Relaxed surfaces of Hf5Rh2B12 (R-3m)

Miller indices refer to the conventional cell with roughly a = 3.1 Å, c = 66.8 Å. A slab's termination, or an adsorbate's site, needn't be the most stable one. Unless it was free, the lattice is the bulk crystal's, which may come from another functional.

A (0001) slab (12 B, 5 Hf and 2 Rh atoms), relaxed in RPBE:
19
Lattice="3.1737 0 0 -1.5868 2.7485 0 0 0 35.0839" pbc="T T F"
Rh 0 0 7.555
B 1.587 0.916 8.742
B 0 1.832 8.742
Hf 0 0 10.531
B 1.587 0.916 12.282
B 0 1.832 12.282
Hf 0 0 14.041
B 1.587 0.916 15.791
B 0 1.832 15.791
Hf 0 0 17.542
B 1.587 0.916 19.293
B 0 1.832 19.293
Hf 0 0 21.043
B 1.587 0.916 22.802
B 0 1.832 22.802
Hf 0 0 24.553
B 1.587 0.916 26.342
B 0 1.832 26.342
Rh 0 0 27.529

A (0001) slab with O added as an adsorbate (36 B, 15 Hf, 1 O and 6 Rh atoms), relaxed in RPBE with the first 45 atoms held:
58
Lattice="0 5.4969 0 -4.7605 2.7485 0 0 0 35.0839" pbc="T T F"
Rh 0 0 6.305
Rh -1.587 2.748 6.305
Rh -3.174 5.497 6.305
B -1.587 0.916 7.492
B -3.174 1.832 7.492
B 0 1.832 7.492
B -3.174 3.665 7.492
B 0 3.665 7.492
B -1.587 4.581 7.492
Hf 0 0 9.281
Hf -1.587 2.748 9.281
Hf -3.174 5.497 9.281
B -1.587 0.916 11.032
B -3.174 1.832 11.032
B 0 1.832 11.032
B -3.174 3.665 11.032
B 0 3.665 11.032
B -1.587 4.581 11.032
Hf 0 0 12.791
Hf -1.587 2.748 12.791
Hf -3.174 5.497 12.791
B -1.587 0.916 14.541
B -3.174 1.832 14.541
B 0 1.832 14.541
B -3.174 3.665 14.541
B 0 3.665 14.541
B -1.587 4.581 14.541
Hf 0 0 16.292
Hf -1.587 2.748 16.292
Hf -3.174 5.497 16.292
B -1.587 0.916 18.043
B -3.174 1.832 18.043
B 0 1.832 18.043
B -3.174 3.665 18.043
B 0 3.665 18.043
B -1.587 4.581 18.043
Hf 0 0 19.793
Hf -1.587 2.748 19.793
Hf -3.174 5.497 19.793
B -1.587 0.916 21.552
B -3.174 1.832 21.552
B 0 1.832 21.552
B -3.174 3.665 21.552
B 0 3.665 21.552
B -1.587 4.581 21.552
Hf -4.751 2.743 23.321
Hf -1.587 2.76 23.321
Hf -3.183 5.491 23.321
B -1.587 0.916 24.931
B -3.205 1.851 25.01
B -1.587 4.544 25.01
B -4.729 4.599 25.01
B -3.174 3.665 25.071
B 0 3.665 25.071
Rh -0.112 0.065 26.355
Rh -1.587 2.619 26.355
Rh -3.061 5.562 26.355
O -1.587 0.916 27.618

A (0001) slab with O added as an adsorbate (36 B, 15 Hf, 1 O and 6 Rh atoms), relaxed in RPBE with the first 45 atoms held:
58
Lattice="0 5.4969 0 -4.7605 2.7485 0 0 0 35.0839" pbc="T T F"
Rh 0 0 6.305
Rh -1.587 2.748 6.305
Rh -3.174 5.497 6.305
B -1.587 0.916 7.492
B -3.174 1.832 7.492
B 0 1.832 7.492
B -3.174 3.665 7.492
B 0 3.665 7.492
B -1.587 4.581 7.492
Hf 0 0 9.281
Hf -1.587 2.748 9.281
Hf -3.174 5.497 9.281
B -1.587 0.916 11.032
B -3.174 1.832 11.032
B 0 1.832 11.032
B -3.174 3.665 11.032
B 0 3.665 11.032
B -1.587 4.581 11.032
Hf 0 0 12.791
Hf -1.587 2.748 12.791
Hf -3.174 5.497 12.791
B -1.587 0.916 14.541
B -3.174 1.832 14.541
B 0 1.832 14.541
B -3.174 3.665 14.541
B 0 3.665 14.541
B -1.587 4.581 14.541
Hf 0 0 16.292
Hf -1.587 2.748 16.292
Hf -3.174 5.497 16.292
B -1.587 0.916 18.043
B -3.174 1.832 18.043
B 0 1.832 18.043
B -3.174 3.665 18.043
B 0 3.665 18.043
B -1.587 4.581 18.043
Hf 0 0 19.793
Hf -1.587 2.748 19.793
Hf -3.174 5.497 19.793
B -1.587 0.916 21.552
B -3.174 1.832 21.552
B 0 1.832 21.552
B -3.174 3.665 21.552
B 0 3.665 21.552
B -1.587 4.581 21.552
Hf -1.592 2.74 23.326
Hf -4.756 2.757 23.326
Hf -3.174 5.497 23.31
B -1.59 0.927 25.049
B -3.162 1.835 25.049
B -3.185 3.662 25.049
B -4.757 4.569 25.049
B -1.6 4.588 24.983
B -4.748 6.406 24.983
Rh -3.174 5.497 26.31
Rh -1.543 2.824 26.364
Rh -0.044 5.421 26.364
O -0.793 4.123 27.705
